Relaxed structures: P21/c ZrO2(111) on I-42m Ag2ZnSnS4(110)

1 cell of ZrO2(111) on 1 of Ag2ZnSnS4(110), with [01-1] along [1-11]; the film is strained by −1.8% and −3.8% in the plane and +2.5% along its normal. The learned potential PET-MAD placed the film on the substrate, for up to three pairs of terminations. DFT then relaxed up to 6 Å on each side of the interface, with the rest of the substrate held and the rest of the film rigid, and the same atoms of each slab alone.

The interface (12 Ag, 56 O, 24 S, 6 Sn, 6 Zn and 28 Zr atoms), relaxed in r2SCAN+rVV10:
132
Lattice="7.1953 0 0 -3.0662 6.5093 0 0 0 57.6" pbc="T T F"
S -2.106 5.607 7.057
Ag 0.046 5.733 7.916
S -0.128 2.399 8.907
Sn -2.944 6.487 9.047
S 1.974 5.526 9.238
Zn 1.781 3.29 9.676
Ag -1.337 3.268 10.935
S 3.323 2.481 11.127
Ag 0.463 6.434 11.104
S -1.947 5.736 11.163
Zn 0 0 13.053
S -0.175 2.336 13.053
Sn 2.065 3.255 13.053
S 1.942 5.672 13.053
S -1.885 5.76 14.932
Ag 3.598 0 14.98
S 3.246 2.505 15.029
Ag -1.533 3.255 14.98
Sn 0 0 16.908
S -0.123 2.417 16.908
Zn 2.065 3.255 16.908
S 1.89 5.59 16.908
Ag 3.598 0 18.835
S 3.246 2.505 18.786
Ag -1.533 3.255 18.835
S -1.885 5.76 18.883
Zn 0 0 20.762
S -0.175 2.336 20.762
Sn 2.065 3.255 20.762
S 1.942 5.672 20.762
S -1.885 5.76 22.64
Ag 3.598 0 22.689
S 3.246 2.505 22.737
Ag -1.533 3.255 22.689
Sn 0 0 24.616
S -0.123 2.417 24.616
Zn 2.064 3.255 24.616
S 1.89 5.59 24.616
S 3.375 2.428 26.232
Ag -1.399 3.284 26.542
S -1.936 5.805 26.709
Ag 0.575 6.394 26.736
Sn 2.423 3.321 28.265
S 0.321 2.298 28.715
Zn 7.169 0.003 28.756
S 1.919 5.658 28.757
Ag -1.054 4.492 29.009
S 4.314 2.687 29.464
O -2.558 5.873 30.582
O 5.929 1.398 31.137
O -0.1 4.397 31.195
O 2.167 1.629 31.43
Zr 0.293 2.536 31.83
Zr -0.955 6.106 31.889
Zr 4.142 2.227 32.011
Zr 3.004 5.999 31.988
O 4.121 0.105 32.426
O 3.402 4.081 32.52
O 0.413 0.452 32.953
O 5.768 2.748 33.202
O 0.991 3.318 33.604
O -0.818 5.527 33.91
O 3.308 1.907 34.075
O 2.695 5.843 34.264
Zr 2.647 3.729 34.691
Zr 3.881 0.102 34.783
Zr -0.672 3.515 34.914
Zr -2.522 6.394 35.007
O 4.618 4.279 35.385
O -0.096 1.704 35.619
O 0.966 4.63 35.801
O 2.204 0.228 36.142
O 4.578 1.02 36.466
O 2.757 3.138 36.794
O 3.8 6.047 36.99
O -0.916 3.48 37.202
Zr 6.23 1.362 37.626
Zr 4.38 4.237 37.684
Zr 2.909 1.156 37.822
Zr 1.061 4.029 37.879
O 1.008 1.911 38.302
O 0.424 5.854 38.513
O 4.532 2.257 38.711
O 2.71 4.373 39.04
O -2.114 5.171 39.377
O 6.327 0.78 39.705
O 0.174 3.689 39.901
O 2.654 1.122 40.113
Zr -0.462 5.514 40.537
Zr 0.754 1.879 40.595
Zr 3.413 5.308 40.733
Zr 4.63 1.67 40.789
O 1.512 6.062 41.212
O 3.994 3.496 41.423
O -2.159 6.408 41.622
O -0.915 2.015 41.951
O 1.456 2.813 42.287
O -0.365 4.931 42.615
O 3.744 1.331 42.812
O 3.157 5.273 43.024
Zr 3.108 3.156 43.447
Zr 1.258 6.03 43.506
Zr -0.213 2.95 43.644
Zr -2.061 5.822 43.7
O 5.082 3.704 44.123
O 0.369 1.139 44.334
O 1.411 4.05 44.533
O -0.411 6.167 44.862
O 5.023 0.444 45.199
O 3.207 2.553 45.527
O 4.278 5.479 45.698
O -0.453 2.896 45.936
Zr 6.68 0.781 46.324
Zr 4.843 3.66 46.396
Zr 3.354 0.598 46.56
Zr 1.526 3.441 46.638
O 1.452 1.342 47.034
O 0.799 5.264 47.246
O 4.992 1.654 47.45
O 3.188 3.911 47.685
O -1.6 4.376 48.146
O 6.809 0.144 48.361
O 0.883 3.15 48.772
O 3.091 0.554 48.861
Zr 0.049 4.984 49.228
Zr 1.095 1.163 49.299
Zr 5.123 1.139 49.527
Zr 3.888 4.616 49.482
O 1.965 5.576 50.033
O 4.13 2.801 50.196
O -1.676 5.691 50.277
O -0.414 1.558 50.537

The strained slab of P21/c ZrO2(111) alone (56 O and 28 Zr atoms), relaxed in r2SCAN+rVV10:
84
Lattice="7.1953 0 0 -3.0662 6.5093 0 0 0 33.6" pbc="T T F"
O -2.621 5.639 6.931
O 5.838 1.505 7.197
O 0.044 4.394 7.29
O 2.189 1.617 7.442
Zr -0.967 6.049 7.936
Zr 0.279 2.573 7.985
Zr 4.109 2.211 8.236
Zr 3.057 6.024 8.164
O 4.129 0.134 8.608
O 3.271 4.043 8.693
O 0.418 0.532 9.104
O 5.757 2.817 9.32
O 0.972 3.273 9.786
O -0.835 5.531 10.018
O 3.353 1.931 10.221
O 2.703 5.851 10.428
Zr 2.629 3.75 10.832
Zr 3.868 0.09 10.908
Zr -0.688 3.528 11.069
Zr -2.525 6.41 11.14
O 4.608 4.292 11.529
O -0.125 1.709 11.762
O 0.947 4.645 11.941
O 2.196 0.245 12.267
O 4.564 1.025 12.606
O 2.743 3.143 12.934
O 3.786 6.052 13.13
O -0.93 3.485 13.342
Zr 6.216 1.367 13.766
Zr 4.366 4.242 13.824
Zr 2.896 1.161 13.962
Zr 1.047 4.034 14.019
O 0.995 1.916 14.442
O 0.411 5.859 14.653
O 4.519 2.262 14.851
O 2.697 4.378 15.18
O -2.127 5.176 15.517
O 6.313 0.785 15.845
O 0.16 3.694 16.041
O 2.64 1.127 16.253
Zr 0.74 1.884 16.735
Zr -0.476 5.519 16.677
Zr 4.617 1.675 16.929
Zr 3.399 5.313 16.873
O 1.498 6.067 17.352
O 3.98 3.502 17.563
O -2.173 6.413 17.762
O -0.929 2.021 18.091
O 1.442 2.818 18.427
O -0.379 4.936 18.755
O 3.73 1.336 18.952
O 3.143 5.278 19.163
Zr 3.094 3.161 19.587
Zr 1.244 6.035 19.645
Zr -0.226 2.955 19.783
Zr -2.075 5.827 19.84
O 5.068 3.709 20.263
O 0.355 1.143 20.474
O 1.397 4.055 20.673
O -0.425 6.172 21.002
O 5.009 0.449 21.339
O 3.193 2.558 21.667
O 4.264 5.484 21.838
O -0.467 2.901 22.076
Zr 6.666 0.786 22.464
Zr 4.829 3.665 22.536
Zr 3.34 0.603 22.7
Zr 1.513 3.446 22.778
O 1.438 1.347 23.174
O 0.785 5.269 23.386
O 4.978 1.659 23.59
O 3.174 3.916 23.825
O -1.614 4.381 24.286
O 6.795 0.149 24.501
O 0.87 3.155 24.912
O 3.078 0.559 25.001
Zr 1.081 1.168 25.439
Zr 0.036 4.989 25.368
Zr 3.874 4.621 25.622
Zr 5.109 1.144 25.667
O 1.951 5.581 26.173
O 4.116 2.806 26.336
O -1.69 5.697 26.417
O -0.428 1.562 26.677
